Relaxed surfaces of La3TaS7 (P63)

Miller indices refer to the conventional cell with roughly a = 10.3 Å, c = 6.0 Å. A slab's termination, or an adsorbate's site, needn't be the most stable one. Unless it was free, the lattice is the bulk crystal's, which may come from another functional.

A (10-10) slab (12 La, 28 S and 4 Ta atoms), relaxed in r2SCAN:
44
Lattice="5.8719 0 0 0 10.468 0 0 0 33.3668" pbc="T T F"
S 0.177 1.707 7.853
S 0.198 8.452 8.301
Ta 0.956 10.465 9.084
S 3.21 0.038 9.307
La 1.423 5.85 9.256
S 4.359 5.606 9.443
La 4.467 2.734 10.156
S 1.588 3.443 10.606
La 4.407 8.213 10.996
S 0.082 0.292 11.207
S 1.534 7.47 11.383
S 4.516 2.949 12.975
S 3.007 10.131 13.104
La 1.484 2.282 13.209
S 4.492 7.096 13.651
La 1.457 7.632 14.194
S 1.561 4.812 14.536
La 4.414 4.707 15.201
S 0.278 10.466 15.191
Ta 3.885 10.463 15.181
S 3.002 1.959 15.931
S 2.998 8.821 16.501
S 0.062 6.881 16.866
S 0.066 3.275 17.436
La 1.478 0.527 18.166
Ta 0.949 5.239 18.186
S 3.214 5.236 18.176
S 4.497 0.422 18.831
La 4.393 8.07 19.173
S 1.556 8.606 19.716
La 4.42 2.952 20.158
S 0.071 5.571 20.263
S 1.58 2.285 20.392
S 4.47 8.233 21.984
S 3.018 4.942 22.16
La 1.471 7.489 22.371
S 4.524 1.791 22.761
La 1.531 2.5 23.211
S 1.423 10.096 23.924
S 0.274 5.196 24.06
La 4.359 9.852 24.111
Ta 3.892 5.237 24.282
S 3.134 7.25 25.065
S 3.112 3.527 25.514

A (10-11) slab (18 La, 42 S and 6 Ta atoms), relaxed in r2SCAN with the first 32 atoms held:
66
Lattice="10.468 0 0 5.234 10.8011 0 0 0 30.5661" pbc="T T F"
La 13.393 6.273 12.102
S 5.234 4.002 12.151
La 8.062 5.519 12.59
S 4.834 0.043 12.748
S 8.819 2.45 12.906
S 10.868 5.226 12.889
La 12.874 10.452 12.893
S 1.958 2.002 13.197
S 5.543 7.232 13.307
La 7.543 9.698 13.381
Ta 10.468 1.83 14.356
S 12.743 8.119 14.514
S 15.393 10.405 14.75
La 4.716 2.162 14.765
S 3.276 4.835 14.86
S 8.593 7.537 14.89
S 6.883 4.386 15.15
Ta 5.234 5.963 15.177
La 10.986 6.2 15.647
S 7.109 0.925 15.676
S 2.959 0.343 16.052
S 10.468 3.062 16.258
La 13.393 9.465 17.031
S 5.234 7.195 17.079
La 8.062 8.711 17.519
S 4.834 3.236 17.677
La 7.64 2.843 17.821
S 8.819 5.643 17.834
S 10.868 8.418 17.818
S 12.426 5.194 18.125
S 5.543 10.425 18.235
La 2.309 2.089 18.31
S 14.022 9.846 7.711
S 10.077 7.88 7.863
S 7.166 9.553 8.097
S 5.689 4.31 8.279
La 12.695 7.362 8.353
La 7.655 6.609 8.713
Ta 5.199 9.459 9.195
S 3.254 1.762 9.689
S 12.703 4.997 9.746
S 4.94 7.26 9.756
La 9.831 9.976 9.854
S 6.708 1.265 10.044
Ta 5.199 2.959 10.026
S 8.761 4.498 10.079
La 11.014 3.067 10.791
S 12.245 8.561 10.85
S 15.65 10.781 11.095
S 8.226 7.991 11.199
Ta 10.472 5.172 19.348
S 7.557 0.418 19.359
La 4.706 5.334 19.555
S 10.161 2.939 19.788
S 8.727 10.628 19.767
S 13.865 8.052 20.177
S 6.815 7.696 20.293
Ta 5.301 9.349 20.254
S 6.921 3.942 20.531
La 11.112 9.182 20.489
S 3.07 3.389 20.95
S 10.473 6.445 21.215
La 8.03 1.777 21.629
S 0.223 0.038 22.043
La 3.192 1.053 22.117
S 5.834 0.286 22.671
